Relaxed structures: R-3m Ge4As2Te7(0001) on F-43m GaAs(110)

6 cells of Ge4As2Te7(0001) on 4 of GaAs(110), with [1-210] along [1-10]; the film is strained by +5.0% and −3.6% in the plane and +0.4% along its normal. The learned potential PET-MAD placed the film on the substrate, for up to three pairs of terminations. DFT then relaxed up to 6 Å on each side of the interface, with the rest of the substrate held and the rest of the film rigid, and the same atoms of each slab alone.

The interface (60 As, 48 Ga, 24 Ge and 42 Te atoms), relaxed in r2SCAN+rVV10:
174
Lattice="3.9949 0 0 0 22.5988 0 0 0 60.48" pbc="T T F"
As 3.987 1.229 6.998
As 3.987 6.878 6.998
As 3.987 12.528 6.998
As 3.987 18.178 6.998
Ga 1.99 2.421 7.667
Ga 1.99 8.071 7.667
Ga 1.99 13.72 7.667
Ga 1.99 19.37 7.667
Ga 3.994 0.015 9.152
Ga 3.994 5.665 9.152
Ga 3.994 11.314 9.152
Ga 3.994 16.964 9.152
As 1.995 4.246 9.251
As 1.995 9.896 9.251
As 1.995 15.546 9.251
As 1.995 21.195 9.251
As 3.994 1.387 11.217
Ga 1.997 2.811 11.249
As 3.994 7.037 11.217
Ga 1.997 8.46 11.249
As 3.994 12.687 11.217
Ga 1.997 14.11 11.249
As 3.994 18.336 11.217
Ga 1.997 19.76 11.249
Ga 0 0 13.231
As 1.998 4.237 13.231
Ga 0 5.65 13.231
As 1.998 9.887 13.231
Ga 0 11.299 13.231
As 1.998 15.537 13.231
Ga 0 16.949 13.231
As 1.998 21.186 13.231
As 0 1.412 15.228
Ga 1.998 2.825 15.228
As 0 7.062 15.228
Ga 1.998 8.475 15.228
As 0 12.712 15.228
Ga 1.998 14.124 15.228
As 0 18.361 15.228
Ga 1.998 19.774 15.228
Ga 0 0 17.226
As 1.998 4.237 17.226
Ga 0 5.65 17.226
As 1.998 9.887 17.226
Ga 0 11.299 17.226
As 1.998 15.537 17.226
Ga 0 16.949 17.226
As 1.998 21.186 17.226
As 0 1.412 19.223
Ga 1.998 2.825 19.223
As 0 7.062 19.223
Ga 1.998 8.475 19.223
As 0 12.712 19.223
Ga 1.998 14.124 19.223
As 0 18.361 19.223
Ga 1.998 19.774 19.223
Ga 0 0 21.221
As 1.998 4.237 21.221
Ga 0 5.65 21.221
As 1.998 9.887 21.221
Ga 0 11.299 21.221
As 1.998 15.537 21.221
Ga 0 16.949 21.221
As 1.998 21.186 21.221
As 0 1.412 23.218
Ga 1.998 2.825 23.218
As 0 7.062 23.218
Ga 1.998 8.475 23.218
As 0 12.712 23.218
Ga 1.998 14.124 23.218
As 0 18.361 23.218
Ga 1.998 19.774 23.218
As 2.003 4.221 25.236
Ga 0.001 5.643 25.206
As 1.982 9.866 25.235
Ga 3.978 11.288 25.201
As 1.992 15.52 25.236
Ga 0 16.942 25.206
As 2.013 21.165 25.234
Ga 0.017 22.587 25.2
As 0.051 1.431 27.199
As 3.965 7.069 27.218
As 3.945 12.73 27.199
As 0.03 18.369 27.218
Ga 2.046 2.853 27.295
Ga 1.959 8.495 27.293
Ga 1.949 14.152 27.296
Ga 2.037 19.794 27.293
Ga 0.026 5.258 28.823
Ga 3.902 10.916 28.786
Ga 3.969 16.557 28.824
Ga 0.093 22.215 28.786
As 1.9 9.719 29.438
As 2.095 21.019 29.437
As 2.025 4.043 29.46
As 1.97 15.343 29.46
Te 3.004 1.471 32.666
Te 0.975 5.362 32.674
Te 3.056 9.052 32.741
Te 1.001 12.769 32.665
Te 3.031 16.662 32.675
Te 0.949 20.35 32.742
As 0.993 2.457 34.222
As 3.015 13.754 34.223
As 2.994 6.315 34.256
As 1.04 10.026 34.297
As 1.014 17.616 34.255
As 2.968 21.324 34.298
Te 0.987 0.449 36.143
Te 3.002 4.22 36.134
Te 3.019 11.748 36.144
Te 1.004 15.519 36.133
Te 1 7.966 36.169
Te 3.006 19.266 36.17
Ge 3.004 1.581 37.824
Ge 1.006 5.348 37.824
Ge 3.004 9.114 37.824
Ge 1.006 12.88 37.824
Ge 3.004 16.647 37.824
Ge 1.006 20.413 37.824
Te 1.005 3.134 39.68
Te 3.002 6.9 39.68
Te 1.005 10.667 39.68
Te 3.002 14.433 39.68
Te 1.005 18.2 39.68
Te 3.002 21.966 39.68
Ge 1.008 0.349 41.359
Ge 3.006 4.116 41.359
Ge 1.008 7.882 41.359
Ge 3.006 11.649 41.359
Ge 1.008 15.415 41.359
Ge 3.006 19.182 41.359
Te 3 1.878 43.174
Te 1.003 5.645 43.174
Te 3 9.411 43.174
Te 1.003 13.178 43.174
Te 3 16.944 43.174
Te 1.003 20.711 43.174
Ge 1.008 2.879 44.906
Ge 3.006 6.646 44.906
Ge 1.008 10.412 44.906
Ge 3.006 14.178 44.906
Ge 1.008 17.945 44.906
Ge 3.006 21.712 44.906
Te 0.998 0.654 46.652
Te 2.996 4.42 46.652
Te 0.998 8.187 46.652
Te 2.996 11.953 46.652
Te 0.998 15.72 46.652
Te 2.996 19.486 46.652
Ge 3.003 1.652 48.442
Ge 1.005 5.418 48.442
Ge 3.003 9.185 48.442
Ge 1.005 12.951 48.442
Ge 3.003 16.718 48.442
Ge 1.005 20.484 48.442
Te 0.999 3.229 50.134
Te 2.997 6.995 50.134
Te 0.999 10.762 50.134
Te 2.997 14.528 50.134
Te 0.999 18.295 50.134
Te 2.997 22.061 50.134
As 0.997 0.549 51.958
As 2.994 4.316 51.958
As 0.997 8.082 51.958
As 2.994 11.848 51.958
As 0.997 15.615 51.958
As 2.994 19.381 51.958
Te 2.997 2.067 53.48
Te 0.999 5.833 53.48
Te 2.997 9.6 53.48
Te 0.999 13.367 53.48
Te 2.997 17.133 53.48
Te 0.999 20.899 53.48

The strained slab of R-3m Ge4As2Te7(0001) alone (12 As, 24 Ge and 42 Te atoms), relaxed in r2SCAN+rVV10:
78
Lattice="3.9949 0 0 0 22.5988 0 0 0 34.56" pbc="T T F"
Te 3 1.525 6.881
Te 1.002 5.292 6.881
Te 2.996 9.058 6.88
Te 1.001 12.824 6.881
Te 3 16.591 6.881
Te 1.003 20.357 6.881
As 1.004 2.498 8.436
As 3.001 6.265 8.436
As 1.001 10.031 8.436
As 3.001 13.797 8.436
As 1.004 17.564 8.436
As 3.002 21.331 8.436
Te 1.002 0.438 10.325
Te 2.999 4.205 10.325
Te 1.002 7.971 10.325
Te 2.998 11.738 10.325
Te 1.002 15.504 10.325
Te 2.999 19.27 10.325
Ge 3.001 1.573 12.003
Ge 1.003 5.34 12.003
Ge 3.001 9.106 12.003
Ge 1.003 12.873 12.003
Ge 3.001 16.639 12.003
Ge 1.003 20.405 12.003
Te 1.002 3.126 13.858
Te 2.999 6.892 13.858
Te 1.002 10.659 13.858
Te 2.999 14.425 13.858
Te 1.002 18.192 13.858
Te 2.999 21.958 13.858
Ge 1.005 0.341 15.537
Ge 3.003 4.108 15.537
Ge 1.005 7.874 15.537
Ge 3.003 11.641 15.537
Ge 1.005 15.407 15.537
Ge 3.003 19.174 15.537
Te 2.997 1.87 17.352
Te 1 5.637 17.352
Te 2.997 9.403 17.352
Te 1 13.17 17.352
Te 2.997 16.936 17.352
Te 1 20.703 17.352
Ge 1.005 2.871 19.084
Ge 3.003 6.638 19.084
Ge 1.005 10.404 19.084
Ge 3.003 14.171 19.084
Ge 1.005 17.937 19.084
Ge 3.003 21.703 19.084
Te 0.996 0.646 20.83
Te 2.993 4.412 20.83
Te 0.996 8.179 20.83
Te 2.993 11.945 20.83
Te 0.996 15.712 20.83
Te 2.993 19.478 20.83
Ge 3 1.644 22.621
Ge 1.003 5.41 22.621
Ge 3 9.177 22.621
Ge 1.003 12.943 22.621
Ge 3 16.71 22.621
Ge 1.003 20.476 22.621
Te 0.996 3.221 24.312
Te 2.994 6.987 24.312
Te 0.996 10.754 24.312
Te 2.994 14.521 24.312
Te 0.996 18.287 24.312
Te 2.994 22.053 24.312
As 0.994 0.541 26.136
As 2.991 4.308 26.136
As 0.994 8.074 26.136
As 2.991 11.841 26.136
As 0.994 15.607 26.136
As 2.991 19.373 26.136
Te 2.994 2.059 27.659
Te 0.996 5.825 27.659
Te 2.994 9.592 27.659
Te 0.996 13.358 27.659
Te 2.994 17.125 27.659
Te 0.996 20.891 27.659
